Relaxed surfaces of FeCo5Al4 (P4/mmm)

Miller indices refer to the conventional cell with roughly a = 2.9 Å, c = 14.3 Å. A slab's termination, or an adsorbate's site, needn't be the most stable one. Unless it was free, the lattice is the bulk crystal's, which may come from another functional.

A (110) slab (32 Al, 40 Co and 8 Fe atoms, net moment 37.4 μB), relaxed in RPBE with the first 40 atoms held:
80
Lattice="8.129 0 0 0 14.4337 0 0 0 20.2367" pbc="T T F"
Al 0 2.879 5.71
Al 4.064 2.879 5.71
Al 0 5.779 5.745
Al 4.064 5.779 5.745
Al 0 8.655 5.745
Al 4.064 8.655 5.745
Al 0 11.555 5.71
Al 4.064 11.555 5.71
Fe 0 0 5.834
Fe 4.064 0 5.834
Co 2.032 1.421 5.902
Co 6.097 1.421 5.902
Co 2.032 4.323 5.86
Co 6.097 4.323 5.86
Co 2.032 7.217 5.877
Co 6.097 7.217 5.877
Co 2.032 10.11 5.86
Co 6.097 10.11 5.86
Co 2.032 13.012 5.902
Co 6.097 13.012 5.902
Fe 2.032 0 7.837
Fe 6.097 0 7.837
Al 2.032 5.773 7.841
Al 6.097 5.773 7.841
Al 2.032 8.661 7.841
Al 6.097 8.661 7.841
Co 0 1.399 7.85
Co 4.064 1.399 7.85
Al 2.032 2.904 7.851
Al 6.097 2.904 7.851
Co 0 4.325 7.863
Co 4.064 4.325 7.863
Co 0 7.217 7.875
Co 4.064 7.217 7.875
Co 0 10.108 7.863
Co 4.064 10.108 7.863
Al 2.032 11.53 7.851
Al 6.097 11.53 7.851
Co 0 13.035 7.85
Co 4.064 13.035 7.85
Fe 0.001 0 9.9
Fe 4.065 0 9.9
Co 2.033 1.397 9.887
Co 6.097 1.397 9.887
Al 0.001 2.902 9.887
Al 4.065 2.902 9.886
Co 2.033 4.325 9.874
Co 6.097 4.325 9.874
Al 0.001 5.773 9.895
Al 4.065 5.773 9.896
Co 2.033 7.217 9.863
Co 6.098 7.217 9.863
Al 0.001 8.661 9.897
Al 4.065 8.661 9.896
Co 2.033 10.108 9.874
Co 6.098 10.109 9.874
Al 0.001 11.531 9.885
Al 4.065 11.53 9.886
Co 2.033 13.036 9.886
Co 6.098 13.035 9.886
Co 0.002 1.416 11.839
Co 4.063 1.417 11.838
Co 0.002 13.013 11.835
Co 4.066 13.015 11.836
Fe 2.033 -0.001 11.903
Co 0.002 4.324 11.876
Co 4.065 4.32 11.877
Co 0.001 7.215 11.862
Co 4.066 7.219 11.863
Co 0.001 10.115 11.877
Co 4.066 10.111 11.877
Fe 6.098 14.43 11.905
Al 2.032 2.876 12.026
Al 6.099 2.878 12.025
Al 2.035 5.777 11.991
Al 6.097 5.776 11.991
Al 2.032 8.657 11.991
Al 6.1 8.656 11.991
Al 2.035 11.555 12.025
Al 6.097 11.557 12.027

A (110) slab (24 Al, 30 Co and 6 Fe atoms, net moment 30.4 μB), relaxed in r2SCAN:
60
Lattice="4.0004 0 0 0 14.2265 0 0 0 24.141" pbc="T T F"
Al 0 2.846 6.983
Al 0 5.693 7.027
Al 0 8.534 7.027
Al 0 11.38 6.983
Fe 0 0 7.099
Co 2 1.396 7.075
Co 2 4.263 7.056
Co 2 7.113 7.062
Co 2 9.964 7.056
Co 2 12.831 7.075
Fe 2 0 9.038
Al 2 2.864 9.05
Al 2 5.693 9.04
Al 2 8.533 9.04
Al 2 11.362 9.05
Co 0 1.378 9.061
Co 0 4.265 9.093
Co 0 7.113 9.1
Co 0 9.961 9.093
Co 0 12.849 9.061
Fe 0 0 11.066
Co 2 1.379 11.06
Al 0 2.847 11.076
Co 2 4.278 11.073
Al 0 5.693 11.071
Co 2 7.113 11.072
Al 0 8.533 11.071
Co 2 9.948 11.073
Al 0 11.379 11.076
Co 2 12.847 11.06
Fe 2 0 13.075
Co 0 1.379 13.081
Al 2 2.847 13.065
Co 0 4.278 13.068
Al 2 5.693 13.07
Co 0 7.113 13.069
Al 2 8.533 13.07
Co 0 9.948 13.068
Al 2 11.379 13.065
Co 0 12.847 13.081
Co 2 4.265 15.048
Co 2 7.113 15.041
Co 2 9.961 15.048
Fe 0 0 15.103
Co 2 1.378 15.08
Al 0 2.864 15.091
Al 0 5.693 15.101
Al 0 8.533 15.101
Al 0 11.362 15.091
Co 2 12.849 15.08
Fe 2 0 17.042
Co 0 1.396 17.066
Co 0 4.263 17.085
Al 2 5.693 17.114
Co 0 7.113 17.079
Al 2 8.534 17.114
Co 0 9.964 17.085
Co 0 12.831 17.066
Al 2 2.846 17.157
Al 2 11.38 17.157

A (105) slab (24 Al, 30 Co and 6 Fe atoms, net moment 31.4 μB), relaxed in r2SCAN:
60
Lattice="2.8287 0 0 0 20.0607 0 0 0 24.232" pbc="T T F"
Al 0 14.09 7.027
Co 1.414 0.035 7.069
Al 0 2.103 7.064
Al 0 6.097 7.075
Al 0 10.101 7.078
Co 1.414 16.177 7.12
Fe 0 18.158 7.091
Co 1.414 4.093 7.156
Co 1.414 8.093 7.159
Co 1.414 12.091 7.186
Al 0 0.086 9.071
Co 1.414 2.084 9.135
Al 0 4.084 9.115
Al 0 8.087 9.12
Al 0 12.09 9.127
Co 1.414 14.145 9.131
Fe 0 16.118 9.055
Co 1.414 18.108 9.051
Co 1.414 6.086 9.159
Co 1.414 10.084 9.162
Co 1.414 0.052 11.09
Al 0 2.057 11.116
Co 1.414 4.064 11.123
Al 0 6.066 11.141
Co 1.414 8.067 11.141
Al 0 10.079 11.145
Fe 0 14.098 11.098
Co 1.414 16.079 11.058
Al 0 18.107 11.081
Co 1.414 12.117 11.158
Al 0 0.034 13.091
Co 1.414 2.037 13.109
Al 0 4.043 13.116
Co 1.414 6.048 13.142
Fe 0 12.063 13.134
Co 1.414 14.044 13.074
Al 0 16.083 13.087
Co 1.414 18.094 13.091
Al 0 8.054 13.151
Co 1.414 10.082 13.174
Co 1.414 0.014 15.073
Al 0 2.016 15.117
Co 1.414 4.016 15.097
Co 1.414 12.016 15.101
Al 0 14.071 15.105
Co 1.414 16.078 15.07
Al 0 18.074 15.112
Al 0 6.014 15.161
Co 1.414 8.054 15.181
Fe 0 10.043 15.177
Co 1.414 14.07 17.046
Co 1.414 2.007 17.076
Fe 0 8.004 17.141
Co 1.414 9.984 17.112
Co 1.414 18.068 17.073
Al 0 0.003 17.157
Al 0 3.997 17.168
Co 1.414 6.066 17.163
Al 0 12.072 17.205
Al 0 16.06 17.154

A (111) slab (24 Al, 30 Co and 6 Fe atoms, net moment 30.2 μB), relaxed in r2SCAN with the first 22 atoms held:
60
Lattice="4.0004 0 0 2.0002 14.3664 0 0 0 25.8323" pbc="T T F"
Co 4 12.444 10.839
Fe 2 13.809 11.031
Co 2 0.808 11.223
Al 4 2.257 11.427
Co 2 3.684 11.628
Al 4 5.088 11.825
Co 2 6.487 12.022
Al 4 7.886 12.218
Co 2 9.29 12.416
Al 4 10.717 12.616
Co 2 12.166 12.82
Fe 4 13.531 13.012
Co 4 0.53 13.204
Al 2 1.979 13.408
Co 4 3.405 13.608
Al 2 4.81 13.806
Co 4 6.209 14.003
Al 2 7.607 14.199
Co 4 9.012 14.397
Al 2 10.438 14.597
Co 4 11.887 14.801
Fe 2 13.253 14.993
Fe 4 0.038 7.192
Co 2 1.424 7.33
Al 4 2.856 7.396
Co 2 4.238 7.66
Al 4 5.657 7.822
Co 2 7.061 8.049
Al 4 8.478 8.22
Co 2 9.896 8.444
Al 4 11.333 8.564
Co 2 12.747 8.868
Fe 4 14.061 8.969
Co 4 1.095 9.251
Al 2 2.573 9.453
Co 4 3.955 9.672
Al 2 5.374 9.814
Co 4 6.77 10.067
Al 2 8.186 10.206
Co 4 9.585 10.46
Al 2 10.984 10.617
Co 2 0.26 15.171
Al 4 1.708 15.42
Co 2 3.115 15.559
Al 4 4.51 15.816
Co 2 5.924 15.954
Al 4 7.316 16.203
Co 2 8.727 16.342
Al 4 10.11 16.547
Co 2 11.616 16.851
Fe 4 12.988 16.941
Co 2 14.328 17.168
Al 2 1.396 17.436
Co 4 2.815 17.586
Al 2 4.228 17.804
Co 4 5.641 17.97
Al 2 7.036 18.2
Co 4 8.451 18.359
Al 2 9.813 18.6
Co 4 11.254 18.623

A (103) slab (20 Al, 25 Co and 5 Fe atoms, net moment 27.5 μB), relaxed in r2SCAN with the first 18 atoms held:
50
Lattice="2.8287 0 0 0 16.5653 0 0 0 25.7957" pbc="T T F"
Al 0 5.873 10.947
Co 1.414 14.127 10.929
Co 1.414 3.935 11.438
Fe 0 12.218 11.438
Al 0 1.998 11.929
Co 1.414 10.309 11.946
Co 1.414 0.055 12.417
Al 0 8.328 12.411
Co 1.414 6.366 12.888
Al 0 14.659 12.894
Al 0 4.424 13.376
Co 1.414 12.678 13.359
Co 1.414 2.486 13.867
Fe 0 10.769 13.867
Al 0 0.548 14.358
Co 1.414 8.86 14.375
Al 0 6.879 14.84
Co 1.414 15.171 14.846
Al 0 4.752 7.144
Co 1.414 13.452 7.151
Al 0 11.258 7.492
Co 1.414 2.934 7.638
Al 0 1.005 7.977
Co 1.414 9.375 8.106
Al 0 7.423 8.436
Co 1.414 15.527 8.41
Co 1.414 5.46 8.97
Fe 0 13.683 9.038
Al 0 3.452 9.514
Co 1.414 11.787 9.521
Co 1.414 1.496 9.991
Al 0 9.785 9.984
Al 0 16.112 10.421
Co 1.414 7.818 10.465
Co 1.414 4.926 15.322
Al 0 13.22 15.394
Al 0 2.963 15.827
Co 1.414 11.213 15.792
Co 1.414 1.01 16.27
Fe 0 9.296 16.298
Co 1.414 7.333 16.85
Al 0 15.644 16.755
Al 0 5.323 17.352
Co 1.414 13.722 17.389
Co 1.414 3.353 17.755
Al 0 11.737 17.805
Co 1.414 9.684 18.206
Al 0 1.409 18.294
Fe 0 7.871 18.676
Co 1.414 15.929 18.702
